Relaxed structures: R-3m CdCN2(01-12) on Cm AlGa3N4(010) [wurtzite (11-20)]

3 cells of CdCN2(01-12) on 1 of AlGa3N4(010), with [01-1-1] along [001]; the film is strained by +3.9% and −3.1% in the plane and −0.9% along its normal. The learned potential PET-MAD placed the film on the substrate, for up to three pairs of terminations. DFT then relaxed up to 6 Å on each side of the interface, with the rest of the substrate held and the rest of the film rigid, and the same atoms of each slab alone.

The interface (12 Al, 21 C, 21 Cd, 36 Ga and 90 N atoms), relaxed in r2SCAN+rVV10:
180
Lattice="5.4754 0 0 0.0009 10.2742 0 0 0 50.4" pbc="T T F"
N 0.877 0.645 6.829
N 2.756 3.216 6.937
N 0.904 5.853 6.871
N 2.712 8.364 6.884
Ga 1.083 2.449 7.093
Ga 2.538 5.029 7.078
Al 1.093 7.612 7.112
Ga 2.558 10.172 7.081
Ga 5.45 0.002 8.397
N 3.646 0.691 8.437
Al 3.665 2.589 8.429
N 5.436 3.203 8.447
Ga 5.462 5.155 8.398
N 3.65 5.781 8.439
Ga 3.67 7.72 8.408
N 0.036 8.324 8.462
N 0.9 0.633 10.017
N 2.783 3.173 10.036
Ga 2.731 5.136 10.048
N 0.909 5.814 10.023
N 2.714 8.336 10.03
Ga 2.737 0.014 10.054
Ga 0.919 2.582 10.055
Al 0.922 7.716 10.054
N 3.658 0.689 11.611
Al 3.653 2.587 11.611
N 5.441 3.205 11.611
Ga 0.01 5.158 11.611
N 3.652 5.774 11.611
Ga 3.652 7.718 11.611
N 0.042 8.312 11.611
Ga 0.001 10.273 11.611
Ga 2.747 0.021 13.192
N 0.914 0.637 13.192
Ga 0.914 2.581 13.192
N 2.779 3.175 13.192
Ga 2.738 5.136 13.192
N 0.921 5.827 13.192
Al 0.916 7.724 13.192
N 2.704 8.342 13.192
N 3.658 0.689 14.773
Al 3.653 2.587 14.773
N 5.441 3.205 14.773
Ga 0.01 5.158 14.773
N 3.652 5.774 14.773
Ga 3.652 7.718 14.773
N 0.042 8.312 14.773
Ga 0.001 10.273 14.773
Ga 2.747 0.021 16.353
N 0.914 0.637 16.353
Ga 0.914 2.581 16.353
N 2.779 3.175 16.353
Ga 2.738 5.136 16.353
N 0.921 5.827 16.353
Al 0.916 7.724 16.353
N 2.704 8.342 16.353
N 3.658 0.689 17.934
Al 3.653 2.587 17.934
N 5.441 3.205 17.934
Ga 0.01 5.158 17.934
N 3.652 5.774 17.934
Ga 3.652 7.718 17.934
N 0.042 8.312 17.934
Ga 0.001 10.273 17.934
Ga 2.756 0.022 19.515
N 0.931 0.651 19.493
Ga 0.906 2.596 19.526
N 2.769 3.177 19.513
Ga 2.742 5.136 19.526
N 0.923 5.819 19.516
Al 0.917 7.716 19.503
N 2.702 8.347 19.506
Ga 0.015 0.004 21.033
N 3.677 0.689 21.101
Al 3.632 2.599 21.101
N 5.424 3.205 21.102
Ga 0.007 5.15 21.095
N 3.648 5.769 21.112
Ga 3.645 7.708 21.077
N 0.028 8.318 21.062
N 0.98 0.694 22.621
N 2.644 8.367 22.631
Ga 2.764 0.014 22.689
N 2.72 3.172 22.678
N 0.946 5.811 22.673
Al 0.889 7.687 22.656
Ga 0.854 2.639 22.758
Ga 2.761 5.14 22.76
Ga 5.396 10.101 23.864
Ga 3.623 7.699 24.122
N 5.431 8.3 24.135
N 3.782 0.665 24.242
Al 3.651 2.513 24.162
Ga 5.415 5.158 24.173
N 5.313 3.27 24.259
N 3.654 5.84 24.293
N 2.78 2.658 25.878
N 2.95 8.539 25.998
N 0.574 5.518 26.12
Cd 4.364 0.225 26.432
C 1.754 2.303 26.441
C 1.833 8.67 26.516
Cd 4.635 3.748 26.644
C 1.728 5.502 26.636
Cd 4.542 7.061 26.716
N 0.729 1.957 27.022
N 0.746 8.845 27.048
N 2.789 5.481 27.191
N 4.345 0.31 28.723
N 4.636 3.774 28.999
N 4.627 7.108 29.069
C 3.244 0.307 29.266
Cd 0.614 1.981 29.317
Cd 0.617 8.884 29.336
C 3.476 3.752 29.415
Cd 0.776 5.431 29.411
C 3.463 7.128 29.464
N 2.143 0.303 29.816
N 2.317 3.708 29.818
N 2.295 7.162 29.841
N 0.397 2.061 31.68
N 0.397 5.485 31.68
N 0.397 8.91 31.68
Cd 2.007 0.264 32.158
C 4.742 1.979 32.157
Cd 2.007 3.689 32.158
C 4.742 5.404 32.157
Cd 2.008 7.113 32.158
C 4.742 8.829 32.157
N 3.611 1.901 32.635
N 3.611 5.326 32.635
N 3.611 8.751 32.635
N 1.626 0.348 34.476
N 1.626 3.773 34.476
N 1.626 7.198 34.476
C 0.495 0.267 34.954
Cd 3.236 1.976 34.955
C 0.496 3.692 34.954
Cd 3.237 5.401 34.955
C 0.496 7.116 34.954
Cd 3.237 8.826 34.955
N 4.84 0.189 35.432
N 4.84 3.614 35.432
N 4.84 7.038 35.432
N 2.855 2.061 37.273
N 2.855 5.485 37.273
N 2.856 8.91 37.273
Cd 4.465 0.264 37.751
C 1.725 1.979 37.751
Cd 4.465 3.689 37.751
C 1.725 5.404 37.751
Cd 4.466 7.113 37.751
C 1.725 8.829 37.751
N 0.594 1.901 38.228
N 0.594 5.326 38.228
N 0.594 8.751 38.228
N 4.239 0.235 40.116
N 4.239 3.66 40.116
N 4.24 7.085 40.116
C 3.067 0.232 40.485
C 3.067 3.657 40.485
C 3.067 7.081 40.485
Cd 0.322 1.946 40.568
Cd 0.322 5.371 40.568
Cd 0.322 8.796 40.568
N 1.899 0.229 40.852
N 1.899 3.654 40.852
N 1.9 7.078 40.852
N 0.232 1.943 43.014
N 0.232 5.368 43.014
N 0.232 8.792 43.014
Cd 1.82 0.23 43.212
Cd 1.82 3.655 43.212
Cd 1.82 7.08 43.212
C 4.496 1.944 43.297
C 4.496 5.368 43.297
C 4.497 8.793 43.297
N 3.305 1.944 43.545
N 3.305 5.368 43.545
N 3.306 8.793 43.545

The strained slab of R-3m CdCN2(01-12) alone (21 C, 21 Cd and 42 N atoms), relaxed in r2SCAN+rVV10:
84
Lattice="5.4754 0 0 0.0009 10.2742 0 0 0 30.24" pbc="T T F"
N 3.135 2.028 6.514
N 3.135 5.453 6.514
N 3.135 8.877 6.514
C 1.947 2.028 6.779
C 1.947 5.453 6.779
C 1.947 8.878 6.779
Cd 4.618 0.316 6.875
Cd 4.618 3.74 6.875
Cd 4.618 7.165 6.875
N 0.738 2.028 7.078
N 0.739 5.453 7.078
N 0.739 8.878 7.078
N 4.528 0.317 9.204
N 4.528 3.742 9.204
N 4.529 7.167 9.204
Cd 0.63 2.026 9.517
Cd 0.63 5.451 9.517
Cd 0.631 8.876 9.517
C 3.361 0.316 9.581
C 3.362 3.741 9.581
C 3.362 7.166 9.581
N 2.191 0.314 9.956
N 2.191 3.738 9.956
N 2.192 7.163 9.956
N 0.367 2.073 11.845
N 0.367 5.497 11.845
N 0.367 8.922 11.845
Cd 1.977 0.276 12.324
C 4.712 1.991 12.323
Cd 1.977 3.701 12.324
C 4.712 5.416 12.323
Cd 1.977 7.125 12.324
C 4.712 8.841 12.323
N 3.58 1.913 12.801
N 3.581 5.338 12.801
N 3.581 8.763 12.801
N 1.596 0.36 14.642
N 1.596 3.785 14.642
N 1.596 7.21 14.642
C 0.465 0.279 15.12
Cd 3.206 1.988 15.12
C 0.465 3.704 15.12
Cd 3.206 5.413 15.12
C 0.466 7.128 15.12
Cd 3.207 8.838 15.12
N 4.809 0.201 15.597
N 4.81 3.626 15.597
N 4.81 7.05 15.597
N 2.825 2.073 17.439
N 2.825 5.497 17.439
N 2.826 8.922 17.439
Cd 4.435 0.276 17.917
C 1.694 1.991 17.917
Cd 4.435 3.701 17.917
C 1.695 5.416 17.917
Cd 4.436 7.125 17.917
C 1.695 8.841 17.917
N 0.563 1.913 18.394
N 0.564 5.338 18.394
N 0.564 8.763 18.394
N 4.209 0.247 20.282
N 4.209 3.672 20.282
N 4.209 7.097 20.282
C 3.037 0.244 20.651
Cd 0.292 1.958 20.734
C 3.037 3.669 20.651
Cd 0.292 5.383 20.734
C 3.037 7.093 20.651
Cd 0.292 8.808 20.734
N 1.869 0.241 21.017
N 1.869 3.666 21.017
N 1.87 7.09 21.017
N 0.201 1.955 23.18
N 0.202 5.38 23.18
N 0.202 8.804 23.18
Cd 1.79 0.242 23.377
Cd 1.79 3.667 23.377
Cd 1.79 7.092 23.377
C 4.466 1.956 23.463
C 4.466 5.38 23.463
C 4.466 8.805 23.463
N 3.275 1.956 23.711
N 3.275 5.38 23.711
N 3.276 8.805 23.711
